Relaxed structures from a DFT study of the aqueous cleavage of the Si-O bond of SiF3-OB(OH)3⁻ (a cluster model of borosilicate glass) by HF with H3O⁺; 3 further explicit waters, its parts already together

They can include metastable forms and fragments. Learned potentials proposed many of the starting structures.

The reactants' complex (1 B, 4 F, 13 H, 8 O and 1 Si atoms, singlet), relaxed in B3LYP-D4 in a continuum of water:
27
pbc="F F F"
O 0.575 -0.984 1.769
B 0.773 0.211 1.007
O 1.493 -0.151 -0.3
O 1.581 1.244 1.668
O -0.526 0.797 0.714
Si -1.568 1.401 -0.277
F -1.375 0.947 -1.789
F -1.55 2.992 -0.305
F -3.054 1 0.118
F 1.825 3.397 0.606
O 0.34 -1.887 -1.766
O -2.177 -2.301 -0.927
O -1.968 -1.97 1.761
O 2.01 1.96 -1.73
H 1.387 -1.483 1.937
H 1.707 0.644 -0.895
H 2.44 0.914 1.973
H 1.724 2.493 1.075
H 0.768 -2.755 -1.724
H -0.602 -2.037 -1.475
H 1.028 -0.873 -0.871
H -2.177 -2.174 0.057
H -2.866 -1.712 -1.269
H -1.028 -1.671 1.828
H -2.004 -2.812 2.238
H 1.93 2.661 -1.048
H 1.312 2.148 -2.377

The products' complex (1 B, 4 F, 13 H, 8 O and 1 Si atoms, singlet), relaxed in B3LYP-D4 in a continuum of water:
27
pbc="F F F"
O 2.946 -0.614 1.268
B 1.66 -1.027 0.819
O 0.704 -0.586 1.928
O 1.276 -0.253 -0.461
O 1.439 -2.391 0.48
Si -1.964 -0.056 -2.448
F -1.871 0.768 -0.937
F -2.064 -0.852 -3.923
F -1.655 1.356 -3.196
F -3.522 -0.4 -2.124
O 0.944 1.93 2.475
O 0.402 2.208 -0.208
O -0.73 -1.05 -1.919
O -1.808 -0.741 1.377
H 3.642 -0.893 0.655
H 0.815 0.386 2.217
H 0.497 -0.624 -0.988
H -2.108 -1.634 1.145
H 0.704 2.243 1.573
H 0.704 2.907 -0.809
H -0.457 -1.732 -2.553
H -0.284 -0.711 1.706
H -0.502 1.971 -0.495
H 0.248 2.265 3.062
H 1.807 -2.985 1.148
H 1.087 0.729 -0.349
H -1.911 -0.214 0.558

An intermediate (1 B, 4 F, 13 H, 8 O and 1 Si atoms, singlet), relaxed in B3LYP-D4 in a continuum of water:
27
pbc="F F F"
O -0.418 1.739 -1.5
B -0.836 1.155 -0.154
O -1.605 -0.144 -0.519
O -1.742 2.069 0.443
O 0.367 0.832 0.528
Si 0.797 0.328 2.015
F -0.767 0.598 2.692
F 0.651 -1.246 2.432
F 1.407 1.371 3.112
F 2.395 0.003 1.49
O 2.448 -1.15 -0.958
O -2.837 -0.94 1.642
O 1.469 0.648 -2.713
O -0.101 -2.112 -1.245
H -1.147 1.903 -2.122
H -2.165 -0.473 0.259
H -1.789 1.919 1.399
H -0.246 -2.872 -0.659
H -1.003 -0.921 -0.806
H 0.381 1.267 -2.013
H 2.543 -0.754 -0.064
H -3.716 -0.554 1.78
H -2.244 -0.456 2.251
H 2.139 1.309 -2.952
H 1.922 0.009 -2.101
H 3.251 -1.669 -1.118
H 0.846 -1.859 -1.119

An intermediate (1 B, 4 F, 13 H, 8 O and 1 Si atoms, singlet), relaxed in B3LYP-D4 in a continuum of water:
27
pbc="F F F"
O -1.572 0.357 1.972
B -1.197 -0.199 0.719
O -2.236 -0.81 -0.083
O -0.187 -1.354 0.965
O -0.491 0.873 -0.055
Si -0.232 1.203 -1.883
F 1.319 0.577 -1.712
F 0.257 2.746 -1.475
F -1.848 1.635 -1.982
F -0.005 1.432 -3.526
O 0.763 -2.497 -1.273
O 1.858 -0.526 2.278
O -0.824 -0.545 -2.214
O 1.358 2.065 1.508
H -2.007 -0.296 2.538
H -3.048 -0.281 -0.065
H 0.625 -1.061 1.52
H 0.985 2.692 2.148
H 1.73 -2.471 -1.351
H 0.508 -3.417 -1.452
H -0.14 -1.249 -2.059
H 1.785 0.446 2.123
H 1.775 -0.643 3.238
H -1.558 -0.771 -1.562
H 0.18 1.351 0.502
H 0.16 -1.818 0.151
H 2.042 2.562 1.031

An intermediate (1 B, 4 F, 13 H, 8 O and 1 Si atoms, singlet), relaxed in B3LYP-D4 in a continuum of water:
27
pbc="F F F"
O -1.219 1.894 -0.666
B -1.684 0.784 0.102
O -1.872 -0.355 -0.782
O -2.757 1.11 0.971
O -0.386 0.349 1.08
Si -0.219 -0.902 2.206
F -0.531 -0.672 3.787
F 1.385 -0.484 2.445
F 0.251 -2.397 1.715
F -1.822 -1.341 1.95
O 0.953 1.477 -2.167
O 0.187 -0.985 -2.121
O 1.765 -2.436 -0.681
O 1.79 1.619 0.459
H -1.222 2.716 -0.155
H -2.281 -1.105 -0.326
H -3.017 0.356 1.521
H 0.11 1.77 -1.724
H 2.614 -1.996 -0.516
H 0.468 0.86 0.851
H -0.671 -0.799 -1.565
H 0.826 -1.541 -1.547
H 0.599 -0.063 -2.248
H 1.044 1.991 -2.984
H 1.358 -2.54 0.2
H 2.546 1.07 0.719
H 1.785 1.62 -0.523

An intermediate (1 B, 4 F, 13 H, 8 O and 1 Si atoms, singlet), relaxed in B3LYP-D4 in a continuum of water:
27
pbc="F F F"
O 1.2 1.264 -1.763
B 0.359 0.547 -0.884
O 0.145 1.339 0.353
O 0.991 -0.804 -0.557
O -1 0.236 -1.389
Si -2.847 0.385 -0.702
F -4.436 0.466 -0.189
F -2.747 2.032 -1.012
F -2.784 -1.306 -0.409
F -3.261 0.073 -2.304
O 2.053 1.227 2.061
O 3.373 -0.695 0.572
O -2.151 0.68 0.884
O -0.567 -2.473 0.57
H 1.511 0.727 -2.506
H 0.895 1.318 1.05
H 0.395 -1.478 -0.055
H -0.581 -2.402 1.537
H 2.546 2.06 2.129
H 2.669 0.587 1.636
H -1.011 0.067 -2.344
H 3.668 -1.518 0.997
H 4.098 -0.434 -0.02
H -2.181 -0.091 1.469
H -0.806 1.104 0.756
H 1.91 -0.782 -0.148
H -1.44 -2.131 0.269
